Relaxed crystal structures

Rb2W2O7 (P21/c), relaxed in r2SCAN:
{"group": "P2_1/c", "cell": {"a": 3.955, "b": 14.24, "c": 6.049, "beta": 90.43}, "sites": [["Rb", "4e", 0.4874, 0.172, 0.1717], ["W", "4e", 0.0575, 0.5622, 0.7837], ["O", "2a", 0, 0, 0], ["O", "4e", 0.006, 0.5779, 0.0871], ["O", "4e", 0.0054, 0.6794, 0.6948], ["O", "4e", 0.491, 0.0532, 0.7236]]}

Sr2CaWO6 (P21/c), relaxed in r2SCAN:
{"group": "P2_1/c", "cell": {"a": 5.759, "b": 5.876, "c": 10.026, "beta": 125.22}, "sites": [["Sr", "4e", 0.2391, 0.0426, 0.7485], ["Ca", "2a", 0, 0, 0], ["W", "2d", 0.5, 0, 0.5], ["O", "4e", 0.1918, 0.1874, 0.4602], ["O", "4e", 0.2691, 0.7325, 0.4524], ["O", "4e", 0.3557, 0.0271, 0.2733]]}

Sr2MgWO6 (I4/m), relaxed in r2SCAN:
{"group": "I4/m", "cell": {"a": 5.57, "c": 7.971}, "sites": [["Sr", "4d", 0, 0.5, 0.25], ["Mg", "2a", 0, 0, 0], ["W", "2b", 0, 0, 0.5], ["O", "4e", 0, 0, 0.259], ["O", "8h", 0.2238, 0.2946, 0]]}

Na3LiWO5 (P-1), relaxed in r2SCAN:
{"group": "P-1", "cell": {"a": 5.612, "b": 5.996, "c": 7.48, "alpha": 76.5, "beta": 71.82, "gamma": 73.55}, "sites": [["Na", "2i", 0.019, 0.2466, 0.4896], ["Na", "2i", 0.174, 0.0541, 0.1143], ["Na", "2i", 0.2009, 0.5477, 0.0995], ["Li", "2i", 0.3901, 0.8574, 0.6556], ["W", "2i", 0.4007, 0.3392, 0.7077], ["O", "2i", 0.1472, 0.1676, 0.772], ["O", "2i", 0.1518, 0.6201, 0.7749], ["O", "2i", 0.3455, 0.9202, 0.3931], ["O", "2i", 0.3492, 0.4496, 0.4236], ["O", "2i", 0.4879, 0.2686, 0.9325]]}

K2WO4 (C2/m), relaxed in r2SCAN:
{"group": "C2/m", "cell": {"a": 12.377, "b": 6.088, "c": 7.536, "beta": 115.78}, "sites": [["K", "4i", 0.0084, 0, 0.2337], ["K", "4i", 0.3448, 0, 0.2528], ["W", "4i", 0.3244, 0, 0.774], ["O", "4i", 0.1674, 0, 0.6158], ["O", "4i", 0.4125, 0, 0.6394], ["O", "8j", 0.1424, 0.2615, 0.0749]]}
